Relaxed structures: R-3m PdCoO2(01-12) on Fm-3m Cu(111)

4 cells of PdCoO2(01-12) on 12 of Cu(111), with [2-201] along [2-31]; the film is strained by −0.9% and −3.3% in the plane and +2.0% along its normal. The learned potential PET-MAD placed the film on the substrate, for up to three pairs of terminations. DFT then relaxed up to 6 Å on each side of the interface, with the rest of the substrate held and the rest of the film rigid, and the same atoms of each slab alone.

The interface (20 Co, 72 Cu, 40 O and 20 Pd atoms), relaxed in r2SCAN+rVV10:
152
Lattice="-1.262 6.5574 0 -10.0957 0 0 0 0 35.84" pbc="T T F"
Cu -8.833 0.724 6.568
Cu -6.309 0.724 6.568
Cu -3.785 0.724 6.568
Cu -1.261 0.724 6.568
Cu -10.095 2.909 6.568
Cu -7.571 2.909 6.568
Cu -5.047 2.909 6.568
Cu -2.523 2.909 6.568
Cu -8.833 5.095 6.568
Cu -6.309 5.095 6.568
Cu -3.785 5.095 6.568
Cu -1.261 5.095 6.568
Cu -10.096 1.452 8.595
Cu -7.572 1.452 8.595
Cu -5.048 1.452 8.595
Cu -2.524 1.452 8.595
Cu -8.834 3.638 8.595
Cu -6.31 3.638 8.595
Cu -3.786 3.638 8.595
Cu -1.262 3.638 8.595
Cu -10.096 5.824 8.595
Cu -7.572 5.824 8.595
Cu -5.048 5.824 8.595
Cu -2.524 5.824 8.595
Cu -10.091 0.002 10.628
Cu -7.567 0.002 10.628
Cu -5.043 0.002 10.628
Cu -2.519 0.002 10.628
Cu -8.829 2.188 10.628
Cu -6.305 2.188 10.628
Cu -3.781 2.188 10.628
Cu -1.257 2.188 10.628
Cu -10.091 4.374 10.628
Cu -7.567 4.374 10.628
Cu -5.043 4.374 10.628
Cu -2.519 4.374 10.628
Cu -8.832 0.731 12.662
Cu -6.3 0.737 12.678
Cu -3.78 0.73 12.692
Cu -1.253 0.735 12.669
Cu -10.088 2.924 12.691
Cu -7.562 2.921 12.668
Cu -5.032 2.915 12.688
Cu -2.514 2.922 12.687
Cu -8.822 5.101 12.677
Cu -6.291 5.1 12.665
Cu -3.772 5.102 12.677
Cu -1.259 5.1 12.668
Cu -7.592 1.448 14.699
Cu -10.092 1.466 14.725
Cu -2.517 1.462 14.717
Cu -6.311 3.628 14.725
Cu -10.087 5.802 14.699
Cu -7.533 5.819 14.7
Cu -5.037 5.801 14.734
Cu -2.503 5.836 14.724
Cu -5.037 1.444 14.763
Cu -8.818 3.645 14.751
Cu -3.762 3.637 14.754
Cu -1.247 3.652 14.758
Cu -10.011 0.015 16.706
Cu -2.519 0.019 16.689
Cu -6.346 2.112 16.707
Cu -5.067 4.338 16.734
Cu -8.784 6.491 16.662
Cu -8.861 2.236 16.777
Cu -3.767 2.162 16.841
Cu -1.3 2.195 16.773
Cu -7.562 4.434 16.788
Cu -2.481 4.386 16.788
Cu -5.009 0.013 16.866
Cu -10.07 4.351 16.888
O -7.297 2.08 18.502
O -2.894 5.342 18.535
O -9.53 0.434 18.563
O -5.089 3.734 18.589
Co -7.747 0.358 19.095
Co -5.535 2.004 19.116
Pd -8.394 3.643 19.131
Co -3.333 3.642 19.134
Co -1.128 5.279 19.112
Pd -2.703 0.367 19.181
Pd -0.486 2.001 19.181
Pd -6.185 5.285 19.167
O -5.994 0.294 19.71
O -3.777 1.926 19.735
O -1.564 3.562 19.726
O -9.456 5.21 19.714
O -8.075 0.805 20.959
O -5.866 2.439 20.957
O -3.653 4.077 20.968
O -1.447 5.714 20.96
Co -6.308 0.718 21.53
Co -4.098 2.356 21.54
Pd -6.937 3.99 21.539
Co -1.884 3.994 21.537
Co -9.775 5.638 21.531
Pd -4.726 5.629 21.549
Pd -1.251 0.709 21.55
Pd -9.136 2.352 21.554
O -4.536 0.63 22.119
O -2.324 2.268 22.122
O -10.209 3.912 22.121
O -8.005 5.55 22.117
O -6.622 1.143 23.354
O -4.414 2.782 23.358
O -2.204 4.421 23.357
O -10.092 6.061 23.354
Pd -9.899 1.057 23.934
Co -4.85 1.057 23.933
Pd -7.691 2.696 23.934
Co -2.642 2.696 23.933
Co -10.529 4.335 23.933
Pd -5.482 4.336 23.934
Co -8.321 5.975 23.933
Pd -3.274 5.975 23.934
O -3.079 0.973 24.512
O -0.871 2.612 24.512
O -8.758 4.252 24.512
O -6.55 5.891 24.512
O -5.164 1.479 25.748
O -2.956 3.118 25.748
O -10.843 4.758 25.748
O -8.634 6.397 25.748
Pd -8.44 1.396 26.314
Co -3.397 1.398 26.339
Pd -6.232 3.036 26.314
Co -1.189 3.038 26.339
Co -9.076 4.677 26.339
Pd -4.024 4.675 26.314
Co -6.867 6.316 26.339
Pd -1.815 6.314 26.314
O -1.626 1.315 26.901
O -9.513 2.954 26.901
O -7.305 4.593 26.901
O -5.096 6.233 26.901
O -5.901 0.16 28.182
O -3.692 1.799 28.182
O -1.484 3.439 28.182
O -9.371 5.078 28.182
Co -4.085 0.01 28.701
Pd -9.203 0.121 28.669
Co -1.877 1.649 28.701
Pd -6.994 1.761 28.669
Co -9.764 3.288 28.701
Pd -4.786 3.4 28.669
Co -7.556 4.928 28.701
Pd -2.577 5.039 28.669
O -2.374 0.007 29.307
O -10.261 1.646 29.307
O -8.053 3.286 29.307
O -5.844 4.925 29.307

The strained slab of R-3m PdCoO2(01-12) alone (20 Co, 40 O and 20 Pd atoms), relaxed in r2SCAN+rVV10:
80
Lattice="-1.262 6.5574 0 -10.0957 0 0 0 0 24" pbc="T T F"
O -9.523 0.474 6.654
O -7.314 2.114 6.654
O -5.106 3.753 6.654
O -2.897 5.392 6.654
Co -7.803 0.46 7.24
Co -5.595 2.099 7.24
Co -3.387 3.739 7.24
Co -1.178 5.378 7.24
Pd -2.697 0.362 7.261
Pd -0.488 2.002 7.261
Pd -8.375 3.641 7.261
Pd -6.167 5.28 7.261
O -5.992 0.317 7.769
O -3.783 1.956 7.769
O -1.575 3.596 7.769
O -9.462 5.235 7.769
O -8.061 0.805 9.04
O -5.853 2.444 9.04
O -3.644 4.083 9.04
O -1.436 5.723 9.04
Co -6.289 0.718 9.595
Pd -1.243 0.719 9.613
Pd -9.131 2.358 9.613
Co -4.081 2.357 9.595
Pd -6.922 3.997 9.613
Co -1.873 3.996 9.595
Co -9.76 5.636 9.595
Pd -4.714 5.637 9.613
O -4.519 0.632 10.179
O -2.311 2.272 10.179
O -10.198 3.911 10.179
O -7.99 5.55 10.179
O -6.604 1.139 11.423
O -4.395 2.779 11.423
O -2.187 4.418 11.423
O -10.074 6.057 11.423
Pd -9.882 1.055 11.998
Co -4.833 1.054 11.998
Pd -7.673 2.694 11.998
Co -2.624 2.693 11.998
Co -10.511 4.333 11.998
Pd -5.465 4.333 11.998
Co -8.303 5.972 11.998
Pd -3.256 5.973 11.998
O -3.062 0.97 12.578
O -0.853 2.61 12.578
O -8.741 4.249 12.578
O -6.532 5.888 12.578
O -5.146 1.476 13.813
O -2.938 3.116 13.813
O -10.825 4.755 13.813
O -8.617 6.394 13.813
Pd -8.423 1.394 14.379
Co -3.38 1.396 14.403
Pd -6.214 3.033 14.379
Co -1.171 3.035 14.403
Co -9.058 4.674 14.403
Pd -4.006 4.673 14.379
Co -6.85 6.314 14.403
Pd -1.798 6.312 14.379
O -1.608 1.312 14.966
O -9.496 2.951 14.966
O -7.287 4.591 14.966
O -5.079 6.23 14.966
O -5.883 0.158 16.247
O -3.675 1.797 16.247
O -1.466 3.436 16.247
O -9.354 5.075 16.247
Pd -9.185 0.119 16.734
Pd -6.977 1.758 16.734
Pd -4.768 3.397 16.734
Pd -2.56 5.037 16.734
Co -4.068 0.007 16.766
Co -1.859 1.647 16.766
Co -9.747 3.286 16.766
Co -7.538 4.925 16.766
O -2.356 0.004 17.372
O -10.244 1.644 17.372
O -8.035 3.283 17.372
O -5.827 4.922 17.372
